Relaxed structures from a DFT study of SiHBr2 adsorbed on Si-terminated HfSi(210) (axes b < c < a)

They can include metastable forms and reference structures, such as a clean host or a free molecule. Learned potentials proposed many of the starting structures, and made any amorphous part.

A slab (Br2HHf24Si25), relaxed in rev-vdW-DF2 with the first 20 atoms held:
52
Lattice="11.48 0 0 -4.7718 9.3161 0 0 0 22.5" pbc="T T F"
Si 0.788 1.233 6
Si 4.815 4.577 6
Si -1.598 5.891 6
Si 2.429 9.235 6
Hf 9.566 1.217 6.156
Hf 3.223 2.393 6.156
Hf 7.18 5.875 6.156
Hf 0.837 7.051 6.156
Hf 6.514 2.595 6.669
Hf 0.172 3.771 6.669
Hf 4.129 7.253 6.669
Hf -2.214 8.428 6.669
Si 4.923 0.411 6.825
Si 8.95 3.754 6.825
Si 2.537 5.069 6.825
Si 6.564 8.412 6.825
Si 2.329 3.303 8.543
Si 7.395 4.618 8.543
Si -0.057 7.961 8.543
Si 5.009 9.276 8.543
Hf -1.648 5.774 8.749
Hf 2.307 9.283 8.742
Hf 0.734 1.112 8.758
Hf 4.69 4.613 8.765
Hf 4.035 1.348 9.245
Hf 9.177 2.488 9.25
Hf 1.643 5.995 9.216
Hf 6.799 7.134 9.24
Si 0.071 3.764 9.345
Si -2.312 8.428 9.347
Si 6.46 2.528 9.415
Si 4.077 7.179 9.391
Hf 2.241 3.369 11.177
Hf 7.374 4.561 11.191
Hf -0.159 8.014 11.169
Si 2.53 7.965 11.215
Hf 4.976 9.195 11.204
Si -2.525 6.754 11.328
Si -0.142 2.102 11.353
Si 4.956 3.343 11.378
Hf 1.587 0.104 11.625
Hf -0.797 4.765 11.613
Hf 6.766 1.214 11.807
Hf 4.348 5.937 11.787
Si 9.061 2.612 12.027
Si 1.568 5.889 12.019
Si 6.702 7.212 12.028
Si 3.965 1.224 12.053
Si 4.443 8.98 13.759
Br 6.959 0.471 14.448
Br 4.11 6.64 14.503
H 9.837 0.123 15.055

A slab (Br2HHf24Si25), relaxed in rev-vdW-DF2 with the first 20 atoms held:
52
Lattice="11.48 0 0 -4.7718 9.3161 0 0 0 22.5" pbc="T T F"
Si 0.788 1.233 6
Si 4.815 4.577 6
Si -1.598 5.891 6
Si 2.429 9.235 6
Hf 9.566 1.217 6.156
Hf 3.223 2.393 6.156
Hf 7.18 5.875 6.156
Hf 0.837 7.051 6.156
Hf 6.514 2.595 6.669
Hf 0.172 3.771 6.669
Hf 4.129 7.253 6.669
Hf -2.214 8.428 6.669
Si 4.923 0.411 6.825
Si 8.95 3.754 6.825
Si 2.537 5.069 6.825
Si 6.564 8.412 6.825
Si 2.329 3.303 8.543
Si 7.395 4.618 8.543
Si -0.057 7.961 8.543
Si 5.009 9.276 8.543
Hf 4.691 4.614 8.748
Hf -1.639 5.766 8.743
Hf 2.303 9.275 8.745
Hf 0.731 1.118 8.765
Hf 4.02 1.344 9.238
Hf 9.179 2.484 9.236
Hf 1.649 5.995 9.232
Hf 6.797 7.146 9.235
Si 4.068 7.183 9.347
Si 6.446 2.521 9.354
Si 0.075 3.778 9.422
Si -2.308 8.424 9.375
Hf 2.261 3.362 11.183
Hf 7.389 4.516 11.185
Si -2.548 6.708 11.242
Hf -0.14 7.99 11.207
Hf 5.006 9.18 11.179
Si 4.984 3.367 11.348
Si 2.586 7.973 11.334
Si -0.132 2.08 11.358
Hf 6.739 1.229 11.62
Hf 4.366 5.915 11.62
Hf 1.606 0.072 11.727
Hf -0.813 4.755 11.927
Si 3.976 1.288 11.975
Si 9.037 2.475 12.015
Si 1.661 5.862 12.024
Si 6.682 7.172 12.058
Si -1.037 8.704 13.526
H -2.646 8.861 13.658
Br -1.057 4.845 14.442
Br 4.201 0.048 15.635

A slab (Br2HHf24Si25), relaxed in rev-vdW-DF2 with the first 20 atoms held:
52
Lattice="11.48 0 0 -4.7718 9.3161 0 0 0 22.5" pbc="T T F"
Si 0.788 1.233 6
Si 4.815 4.577 6
Si -1.598 5.891 6
Si 2.429 9.235 6
Hf 9.566 1.217 6.156
Hf 3.223 2.393 6.156
Hf 7.18 5.875 6.156
Hf 0.837 7.051 6.156
Hf 6.514 2.595 6.669
Hf 0.172 3.771 6.669
Hf 4.129 7.253 6.669
Hf -2.214 8.428 6.669
Si 4.923 0.411 6.825
Si 8.95 3.754 6.825
Si 2.537 5.069 6.825
Si 6.564 8.412 6.825
Si 2.329 3.303 8.543
Si 7.395 4.618 8.543
Si -0.057 7.961 8.543
Si 5.009 9.276 8.543
Hf 0.745 1.112 8.756
Hf 4.691 4.61 8.759
Hf -1.65 5.767 8.755
Hf 2.304 9.273 8.754
Hf 4.034 1.339 9.24
Hf 9.189 2.471 9.195
Hf 1.64 6.004 9.249
Hf 6.802 7.147 9.248
Si 6.459 2.518 9.401
Si 0.074 3.779 9.394
Si 4.07 7.183 9.358
Si -2.305 8.421 9.351
Hf 2.254 3.357 11.185
Hf 7.372 4.527 11.199
Hf -0.138 8.018 11.189
Hf 5.009 9.193 11.171
Si -0.108 2.083 11.328
Si 4.943 3.328 11.334
Si -2.526 6.746 11.319
Si 2.572 8.003 11.352
Hf 1.601 0.089 11.628
Hf 4.369 5.913 11.635
Hf 6.747 1.268 11.797
Hf -0.81 4.745 11.802
Si 9.103 2.476 11.892
Si 6.672 7.227 12.049
Si 3.972 1.224 12.057
Si 1.619 5.878 12.069
Si 7.577 4.3 13.803
Br 6.904 1.994 14.524
Br -1.513 4.624 14.508
H 7.066 4.904 15.088

A slab (Br2HHf24Si25), relaxed in rev-vdW-DF2 with the first 20 atoms held:
52
Lattice="11.48 0 0 -4.7718 9.3161 0 0 0 22.5" pbc="T T F"
Si 0.788 1.233 6
Si 4.815 4.577 6
Si -1.598 5.891 6
Si 2.429 9.235 6
Hf 9.566 1.217 6.156
Hf 3.223 2.393 6.156
Hf 7.18 5.875 6.156
Hf 0.837 7.051 6.156
Hf 6.514 2.595 6.669
Hf 0.172 3.771 6.669
Hf 4.129 7.253 6.669
Hf -2.214 8.428 6.669
Si 4.923 0.411 6.825
Si 8.95 3.754 6.825
Si 2.537 5.069 6.825
Si 6.564 8.412 6.825
Si 2.329 3.303 8.543
Si 7.395 4.618 8.543
Si -0.057 7.961 8.543
Si 5.009 9.276 8.543
Hf 4.692 4.624 8.704
Hf 0.742 1.11 8.757
Hf -1.65 5.768 8.754
Hf 2.301 9.27 8.756
Hf 9.182 2.479 9.246
Hf 1.633 5.988 9.207
Hf 4.051 1.336 9.264
Si 0.062 3.758 9.336
Hf 6.802 7.143 9.259
Si 6.475 2.517 9.379
Si 4.081 7.162 9.375
Si -2.301 8.425 9.362
Si 4.919 3.341 11.089
Hf 2.197 3.375 11.138
Hf 7.375 4.527 11.201
Si 2.634 7.923 11.211
Hf 5.009 9.184 11.193
Si -0.154 2.081 11.342
Hf -0.128 8.034 11.272
Si -2.524 6.746 11.367
Hf 1.55 0.074 11.628
Hf -0.8 4.738 11.62
Hf 6.697 1.232 11.783
Hf 4.363 5.836 11.754
Si 1.596 5.846 12.008
Si 3.837 1.335 12.102
Si 9.041 2.529 12.066
Si 6.659 7.202 12.056
Si 5.332 2.317 13.807
Br 1.074 8.718 13.815
Br 4.659 4.673 14.278
H 4.857 1.917 15.179

A slab (Br2HHf24Si25), relaxed in rev-vdW-DF2 with the first 20 atoms held:
52
Lattice="11.48 0 0 -4.7718 9.3161 0 0 0 22.5" pbc="T T F"
Si 0.788 1.233 6
Si 4.815 4.577 6
Si -1.598 5.891 6
Si 2.429 9.235 6
Hf 9.566 1.217 6.156
Hf 3.223 2.393 6.156
Hf 7.18 5.875 6.156
Hf 0.837 7.051 6.156
Hf 6.514 2.595 6.669
Hf 0.172 3.771 6.669
Hf 4.129 7.253 6.669
Hf -2.214 8.428 6.669
Si 4.923 0.411 6.825
Si 8.95 3.754 6.825
Si 2.537 5.069 6.825
Si 6.564 8.412 6.825
Si 2.329 3.303 8.543
Si 7.395 4.618 8.543
Si -0.057 7.961 8.543
Si 5.009 9.276 8.543
Hf 0.755 1.1 8.736
Hf 4.7 4.634 8.713
Hf -1.641 5.761 8.751
Hf 2.312 9.273 8.773
Hf 9.186 2.477 9.236
Hf 1.64 6.016 9.216
Hf 6.801 7.135 9.226
Hf 4.022 1.337 9.251
Si 0.084 3.758 9.318
Si 6.464 2.519 9.386
Si 4.082 7.181 9.422
Si -2.307 8.407 9.357
Si -0.09 2.075 11.225
Hf 2.238 3.374 11.192
Si 4.916 3.357 11.151
Hf -0.122 7.994 11.162
Hf 5.026 9.199 11.189
Hf 7.411 4.505 11.278
Si -2.509 6.727 11.323
Si 2.585 8.017 11.358
Hf -0.765 4.74 11.606
Hf 1.622 0.093 11.704
Hf 6.818 1.313 11.739
Hf 4.353 5.897 11.907
Si 9.246 2.498 12.04
Si 1.57 5.902 12.008
Si 6.708 7.207 12.021
Si 4.116 1.216 12.062
Si 2.304 1.674 13.58
Br 6.865 3.112 13.798
Br 4.266 5.797 14.426
H 2.837 2.578 14.658
